Relaxed structures from a DFT study of these cases:
- a 2-atom Sn cluster on Cu(100)
- a single Sn adatom on Cu(100)
- a 3-atom Sn cluster on Cu(100)
- a 4-atom Sn cluster on Cu(100)

They can include metastable forms and reference structures, such as a clean host or a free molecule. Learned potentials proposed many of the starting structures, and made any amorphous part.

A slab (Cu80Sn4), relaxed in r2SCAN+rVV10 with the first 32 atoms held:
84
Lattice="10.0709 0 0 0 10.0709 0 0 0 25.6" pbc="T T F"
Cu 0 0 2
Cu 2.518 0 2
Cu 5.035 0 2
Cu 7.553 0 2
Cu 0 2.518 2
Cu 2.518 2.518 2
Cu 5.035 2.518 2
Cu 7.553 2.518 2
Cu 0 5.035 2
Cu 2.518 5.035 2
Cu 5.035 5.035 2
Cu 7.553 5.035 2
Cu 0 7.553 2
Cu 2.518 7.553 2
Cu 5.035 7.553 2
Cu 7.553 7.553 2
Cu 1.259 1.259 3.78
Cu 3.777 1.259 3.78
Cu 6.294 1.259 3.78
Cu 8.812 1.259 3.78
Cu 1.259 3.777 3.78
Cu 3.777 3.777 3.78
Cu 6.294 3.777 3.78
Cu 8.812 3.777 3.78
Cu 1.259 6.294 3.78
Cu 3.777 6.294 3.78
Cu 6.294 6.294 3.78
Cu 8.812 6.294 3.78
Cu 1.259 8.812 3.78
Cu 3.777 8.812 3.78
Cu 6.294 8.812 3.78
Cu 8.812 8.812 3.78
Cu 2.517 -0.001 5.548
Cu 5.035 7.552 5.549
Cu 7.551 0 5.565
Cu 10.068 0.001 5.563
Cu 0 2.519 5.566
Cu 2.522 2.521 5.554
Cu 5.036 2.515 5.566
Cu 7.552 2.517 5.568
Cu 0 5.036 5.561
Cu 2.521 5.036 5.556
Cu 5.037 5.032 5.564
Cu 7.554 5.035 5.566
Cu 2.513 7.549 5.563
Cu 0.001 7.557 5.556
Cu 7.556 7.557 5.554
Cu 5.034 10.07 5.563
Cu 1.256 1.255 7.327
Cu 3.783 1.267 7.339
Cu 1.265 3.782 7.333
Cu 1.262 6.297 7.347
Cu 3.782 6.282 7.346
Cu 6.291 6.291 7.327
Cu 8.817 6.301 7.333
Cu 1.246 8.818 7.346
Cu 3.769 8.804 7.32
Cu 6.303 8.818 7.339
Cu 6.295 1.26 7.359
Cu 8.8 1.258 7.351
Cu 3.793 3.771 7.351
Cu 6.293 3.764 7.351
Cu 8.807 3.772 7.353
Cu 8.806 8.829 7.351
Cu 2.506 0.001 9.063
Cu 2.513 2.519 9.065
Cu 7.566 2.531 9.139
Cu 0.056 2.56 9.079
Cu 0.014 5.05 9.073
Cu 2.515 5.03 9.074
Cu 5.014 5.066 9.113
Cu 7.595 5.092 9.079
Cu 5.037 7.541 9.063
Cu 7.554 7.549 9.065
Cu 2.521 7.556 9.063
Cu 10.066 7.55 9.074
Cu 0.031 10.05 9.113
Cu 4.963 9.998 9.057
Cu 4.984 2.516 9.178
Cu 7.552 10.02 9.178
Sn 5.936 0.9 11.126
Sn 9.045 1.302 11.052
Sn 6.336 4.009 11.052
Sn 7.369 2.333 13.209

A slab (Cu80Sn4), relaxed in RPBE with the first 32 atoms held:
84
Lattice="10.3891 0 0 0 10.3891 0 0 0 26.409" pbc="T T F"
Cu 0 0 2.063
Cu 2.598 0 2.063
Cu 5.194 0 2.063
Cu 7.792 0 2.063
Cu 0 2.598 2.063
Cu 2.598 2.598 2.063
Cu 5.194 2.598 2.063
Cu 7.792 2.598 2.063
Cu 0 5.194 2.063
Cu 2.598 5.194 2.063
Cu 5.194 5.194 2.063
Cu 7.792 5.194 2.063
Cu 0 7.792 2.063
Cu 2.598 7.792 2.063
Cu 5.194 7.792 2.063
Cu 7.792 7.792 2.063
Cu 1.299 1.299 3.9
Cu 3.896 1.299 3.9
Cu 6.493 1.299 3.9
Cu 9.091 1.299 3.9
Cu 1.299 3.896 3.9
Cu 3.896 3.896 3.9
Cu 6.493 3.896 3.9
Cu 9.091 3.896 3.9
Cu 1.299 6.493 3.9
Cu 3.896 6.493 3.9
Cu 6.493 6.493 3.9
Cu 9.091 6.493 3.9
Cu 1.299 9.091 3.9
Cu 3.896 9.091 3.9
Cu 6.493 9.091 3.9
Cu 9.091 9.091 3.9
Cu 0 0 5.731
Cu 2.6 0 5.742
Cu 7.789 0 5.742
Cu 0 2.599 5.729
Cu 2.601 2.594 5.739
Cu 5.195 2.595 5.743
Cu 7.789 2.594 5.739
Cu 0 5.195 5.725
Cu 2.596 5.195 5.73
Cu 5.195 5.195 5.731
Cu 7.793 5.195 5.729
Cu 0 7.791 5.729
Cu 2.601 7.795 5.739
Cu 5.195 7.795 5.743
Cu 7.789 7.795 5.739
Cu 5.195 0 5.764
Cu 1.308 1.297 7.569
Cu 3.904 1.291 7.604
Cu 6.485 1.291 7.604
Cu 9.082 1.296 7.569
Cu 1.3 3.895 7.56
Cu 3.898 3.887 7.569
Cu 6.491 3.887 7.569
Cu 9.089 3.895 7.561
Cu 1.3 6.495 7.56
Cu 3.898 6.502 7.569
Cu 6.491 6.502 7.569
Cu 9.089 6.495 7.56
Cu 1.308 9.093 7.569
Cu 3.904 9.098 7.604
Cu 6.485 9.098 7.604
Cu 9.082 9.093 7.569
Cu 0 0 9.335
Cu 0 2.592 9.341
Cu 0 5.195 9.333
Cu 2.603 5.195 9.341
Cu 5.195 5.195 9.335
Cu 7.787 5.195 9.341
Cu 0 7.798 9.341
Cu 2.538 0 9.422
Cu 7.851 0 9.422
Cu 2.554 2.641 9.375
Cu 7.835 2.641 9.375
Cu 5.195 2.656 9.422
Cu 2.554 7.748 9.375
Cu 5.195 7.733 9.422
Cu 7.835 7.748 9.375
Cu 5.195 0 9.475
Sn 3.658 1.536 11.481
Sn 6.73 1.535 11.481
Sn 3.659 8.854 11.481
Sn 6.73 8.852 11.482

A slab (Cu80Sn4), relaxed in PBEsol with the first 32 atoms held:
84
Lattice="10.08 0 0 0 10.08 0 0 0 25.623" pbc="T T F"
Cu 0 0 2.002
Cu 2.52 0 2.002
Cu 5.04 0 2.002
Cu 7.56 0 2.002
Cu 0 2.52 2.002
Cu 2.52 2.52 2.002
Cu 5.04 2.52 2.002
Cu 7.56 2.52 2.002
Cu 0 5.04 2.002
Cu 2.52 5.04 2.002
Cu 5.04 5.04 2.002
Cu 7.56 5.04 2.002
Cu 0 7.56 2.002
Cu 2.52 7.56 2.002
Cu 5.04 7.56 2.002
Cu 7.56 7.56 2.002
Cu 1.26 1.26 3.783
Cu 3.78 1.26 3.783
Cu 6.3 1.26 3.783
Cu 8.82 1.26 3.783
Cu 1.26 3.78 3.783
Cu 3.78 3.78 3.783
Cu 6.3 3.78 3.783
Cu 8.82 3.78 3.783
Cu 1.26 6.3 3.783
Cu 3.78 6.3 3.783
Cu 6.3 6.3 3.783
Cu 8.82 6.3 3.783
Cu 1.26 8.82 3.783
Cu 3.78 8.82 3.783
Cu 6.3 8.82 3.783
Cu 8.82 8.82 3.783
Cu 0 0 5.562
Cu 2.523 0 5.573
Cu 5.04 0 5.593
Cu 7.557 0 5.573
Cu 0 2.521 5.559
Cu 2.524 2.516 5.569
Cu 5.04 2.517 5.573
Cu 7.556 2.516 5.569
Cu 0 5.04 5.555
Cu 2.519 5.04 5.56
Cu 5.04 5.04 5.563
Cu 7.561 5.04 5.56
Cu 0 7.559 5.559
Cu 2.524 7.564 5.569
Cu 5.04 7.563 5.573
Cu 7.556 7.564 5.569
Cu 1.265 1.259 7.345
Cu 8.815 1.259 7.345
Cu 1.259 3.781 7.337
Cu 3.781 3.775 7.345
Cu 6.299 3.775 7.345
Cu 8.821 3.781 7.337
Cu 1.259 6.299 7.337
Cu 3.781 6.305 7.345
Cu 6.299 6.305 7.345
Cu 8.821 6.299 7.337
Cu 1.265 8.821 7.345
Cu 8.815 8.821 7.345
Cu 3.786 1.255 7.38
Cu 6.295 1.255 7.38
Cu 3.785 8.826 7.38
Cu 6.295 8.826 7.38
Cu 0 0 9.072
Cu 2.459 0 9.142
Cu 7.622 0 9.142
Cu 0 2.514 9.078
Cu 2.473 2.568 9.096
Cu 5.04 2.581 9.142
Cu 7.607 2.567 9.097
Cu 0 5.04 9.066
Cu 2.526 5.04 9.078
Cu 5.04 5.04 9.072
Cu 7.555 5.04 9.078
Cu 2.473 7.513 9.096
Cu 5.04 7.499 9.142
Cu 7.607 7.513 9.096
Cu 0 7.566 9.078
Cu 5.04 0 9.186
Sn 3.539 1.501 11.146
Sn 6.54 1.5 11.146
Sn 3.54 8.58 11.146
Sn 6.541 8.579 11.147

A slab (Cu80Sn4), relaxed in RPBE with the first 32 atoms held:
84
Lattice="10.3891 0 0 0 10.3891 0 0 0 26.409" pbc="T T F"
Cu 0 0 2.063
Cu 2.598 0 2.063
Cu 5.194 0 2.063
Cu 7.792 0 2.063
Cu 0 2.598 2.063
Cu 2.598 2.598 2.063
Cu 5.194 2.598 2.063
Cu 7.792 2.598 2.063
Cu 0 5.194 2.063
Cu 2.598 5.194 2.063
Cu 5.194 5.194 2.063
Cu 7.792 5.194 2.063
Cu 0 7.792 2.063
Cu 2.598 7.792 2.063
Cu 5.194 7.792 2.063
Cu 7.792 7.792 2.063
Cu 1.299 1.299 3.9
Cu 3.896 1.299 3.9
Cu 6.493 1.299 3.9
Cu 9.091 1.299 3.9
Cu 1.299 3.896 3.9
Cu 3.896 3.896 3.9
Cu 6.493 3.896 3.9
Cu 9.091 3.896 3.9
Cu 1.299 6.493 3.9
Cu 3.896 6.493 3.9
Cu 6.493 6.493 3.9
Cu 9.091 6.493 3.9
Cu 1.299 9.091 3.9
Cu 3.896 9.091 3.9
Cu 6.493 9.091 3.9
Cu 9.091 9.091 3.9
Cu 7.789 0.001 5.739
Cu 10.386 0.001 5.737
Cu 0 2.6 5.738
Cu 2.602 2.599 5.731
Cu 5.196 2.594 5.739
Cu 7.791 2.597 5.741
Cu 0.001 5.195 5.737
Cu 2.601 5.195 5.732
Cu 5.196 5.191 5.737
Cu 7.795 5.194 5.739
Cu 0.001 7.795 5.732
Cu 2.595 7.789 5.744
Cu 5.192 7.79 5.725
Cu 7.794 7.796 5.731
Cu 2.596 10.387 5.725
Cu 5.194 10.388 5.736
Cu 1.29 1.295 7.558
Cu 3.913 1.308 7.573
Cu 6.495 1.301 7.587
Cu 9.074 1.301 7.576
Cu 1.3 3.897 7.563
Cu 3.922 3.886 7.587
Cu 6.495 3.879 7.577
Cu 9.081 3.886 7.587
Cu 1.302 6.496 7.578
Cu 3.906 6.473 7.58
Cu 6.49 6.485 7.558
Cu 9.092 6.495 7.563
Cu 1.278 9.101 7.58
Cu 3.896 9.091 7.557
Cu 6.503 9.107 7.573
Cu 9.08 9.116 7.586
Cu 2.583 0.003 9.329
Cu 2.595 2.595 9.328
Cu 0.013 5.208 9.343
Cu 2.599 5.186 9.347
Cu 2.602 7.797 9.337
Cu 5.198 7.778 9.329
Cu 7.79 7.789 9.327
Cu 10.38 7.794 9.347
Cu 0.05 2.635 9.37
Cu 7.805 2.61 9.431
Cu 5.181 5.217 9.412
Cu 7.829 5.245 9.37
Cu 5.126 10.321 9.354
Cu 0.023 10.376 9.411
Cu 5.152 2.597 9.482
Cu 7.792 10.346 9.481
Sn 9.298 1.358 11.402
Sn 6.555 4.102 11.402
Sn 6.136 0.941 11.485
Sn 7.606 2.41 13.611

A slab (Cu80Sn4), relaxed in PBEsol with the first 32 atoms held:
84
Lattice="10.08 0 0 0 10.08 0 0 0 25.623" pbc="T T F"
Cu 0 0 2.002
Cu 2.52 0 2.002
Cu 5.04 0 2.002
Cu 7.56 0 2.002
Cu 0 2.52 2.002
Cu 2.52 2.52 2.002
Cu 5.04 2.52 2.002
Cu 7.56 2.52 2.002
Cu 0 5.04 2.002
Cu 2.52 5.04 2.002
Cu 5.04 5.04 2.002
Cu 7.56 5.04 2.002
Cu 0 7.56 2.002
Cu 2.52 7.56 2.002
Cu 5.04 7.56 2.002
Cu 7.56 7.56 2.002
Cu 1.26 1.26 3.783
Cu 3.78 1.26 3.783
Cu 6.3 1.26 3.783
Cu 8.82 1.26 3.783
Cu 1.26 3.78 3.783
Cu 3.78 3.78 3.783
Cu 6.3 3.78 3.783
Cu 8.82 3.78 3.783
Cu 1.26 6.3 3.783
Cu 3.78 6.3 3.783
Cu 6.3 6.3 3.783
Cu 8.82 6.3 3.783
Cu 1.26 8.82 3.783
Cu 3.78 8.82 3.783
Cu 6.3 8.82 3.783
Cu 8.82 8.82 3.783
Cu 5.04 0 5.568
Cu 7.557 0.003 5.571
Cu 10.076 0.002 5.568
Cu 2.524 2.522 5.561
Cu 5.043 2.517 5.571
Cu 7.559 2.519 5.573
Cu 10.079 2.522 5.571
Cu 0 5.04 5.568
Cu 2.523 5.041 5.562
Cu 5.042 5.036 5.569
Cu 7.562 5.039 5.571
Cu 0.001 7.563 5.562
Cu 2.516 7.556 5.57
Cu 5.038 7.558 5.555
Cu 7.562 7.564 5.561
Cu 2.519 10.078 5.555
Cu 1.256 1.256 7.335
Cu 3.79 1.268 7.346
Cu 1.266 3.783 7.339
Cu 6.296 6.296 7.335
Cu 8.823 6.306 7.339
Cu 3.775 8.815 7.329
Cu 6.309 8.83 7.346
Cu 6.302 1.262 7.37
Cu 8.807 1.26 7.359
Cu 3.8 3.772 7.36
Cu 6.3 3.766 7.36
Cu 8.813 3.773 7.362
Cu 1.262 6.302 7.356
Cu 3.786 6.285 7.354
Cu 1.245 8.826 7.354
Cu 8.812 8.84 7.359
Cu 2.508 0.004 9.067
Cu 2.519 2.518 9.066
Cu 0.055 2.559 9.089
Cu 2.519 5.032 9.078
Cu 0.011 5.051 9.077
Cu 5.02 5.069 9.127
Cu 7.599 5.095 9.089
Cu 5.044 7.548 9.067
Cu 2.524 7.564 9.068
Cu 7.558 7.559 9.066
Cu 10.072 7.559 9.078
Cu 4.97 10.009 9.068
Cu 0.029 10.06 9.127
Cu 4.994 2.52 9.192
Cu 7.573 2.534 9.153
Cu 7.56 10.034 9.192
Sn 5.945 0.904 11.134
Sn 9.05 1.306 11.06
Sn 6.346 4.009 11.06
Sn 7.385 2.345 13.21
